Relaxed crystal structures

Co5O9 (Immm), relaxed in r2SCAN:
{"group": "Immm", "cell": {"a": 9.016, "b": 9.863, "c": 2.825}, "sites": [["Co", "2b", 0, 0.5, 0.5], ["Co", "4f", 0.6703, 0.5, 0], ["Co", "4g", 0, 0.2012, 0], ["O", "2a", 0, 0, 0], ["O", "4e", 0.2935, 0, 0], ["O", "4g", 0, 0.3803, 0], ["O", "8n", 0.3648, 0.3156, 0]]}

Ba2CoO4 (Cmcm), relaxed in r2SCAN:
{"group": "Cmcm", "cell": {"a": 6.183, "b": 10.243, "c": 8.097}, "sites": [["Ba", "4a", 0, 0, 0], ["Ba", "4c", 0, 0.3173, 0.25], ["Co", "4c", 0, 0.6475, 0.25], ["O", "8f", 0, 0.2529, 0.5704], ["O", "8g", 0.231, 0.5385, 0.25]]}

Ba4Gd2Co2O11 (Cm), relaxed in r2SCAN:
{"group": "Cm", "cell": {"a": 10.477, "b": 6.045, "c": 10.666, "beta": 109.26}, "sites": [["Ba", "2a", 0, 0, 0], ["Ba", "2a", 0.7563, 0, 0.2537], ["Ba", "2a", 0.2438, 0, 0.7548], ["Ba", "2a", 0.4683, 0, 0.5001], ["Gd", "2a", 0.3816, 0, 0.1264], ["Gd", "2a", 0.6268, 0, 0.8773], ["Co", "2a", 0.1094, 0, 0.3395], ["Co", "2a", 0.8756, 0, 0.6676], ["O", "2a", 0.2229, 0, 0.2403], ["O", "4b", 0.501, 0.2602, 0.2898], ["O", "2a", 0.546, 0, 0.0427], ["O", "4b", 0.2779, 0.2514, 0.9795], ["O", "2a", 0.7127, 0, 0.6924], ["O", "4b", 0.4701, 0.262, 0.7557], ["O", "2a", 0.2154, 0, 0.5046], ["O", "2a", 0.8801, 0, 0.5057]]}

Ba4Gd2Co2O11 (C2), relaxed in r2SCAN:
{"group": "C2", "cell": {"a": 10.616, "b": 5.994, "c": 10.587, "beta": 109.09}, "sites": [["Ba", "2a", 0, 0, 0], ["Ba", "2b", 0, 0.5757, 0.5], ["Ba", "4c", 0.2397, 0.5148, 0.2442], ["Gd", "4c", 0.1294, 0.506, 0.8741], ["Co", "4c", 0.1036, 0.024, 0.3378], ["O", "2a", 0, 0.5316, 0], ["O", "4c", 0.0182, 0.8153, 0.7515], ["O", "4c", 0.0252, 0.2952, 0.3002], ["O", "4c", 0.1585, 0.9375, 0.5043], ["O", "4c", 0.2144, 0.1931, 0.9727], ["O", "4c", 0.2357, 0.0155, 0.2631]]}

Ba3Gd2Co2O10 (P321), relaxed in r2SCAN:
{"group": "P321", "cell": {"a": 6.169, "c": 9.937}, "sites": [["Ba", "1a", 0, 0, 0], ["Ba", "2d", "1/3", "2/3", 0.2216], ["Gd", "2d", "1/3", "2/3", 0.8661], ["Co", "2c", 0, 0, 0.3238], ["O", "1b", 0, 0, 0.5], ["O", "3e", 0.558, 0, 0], ["O", "6g", 0.0808, 0.2979, 0.7468]]}
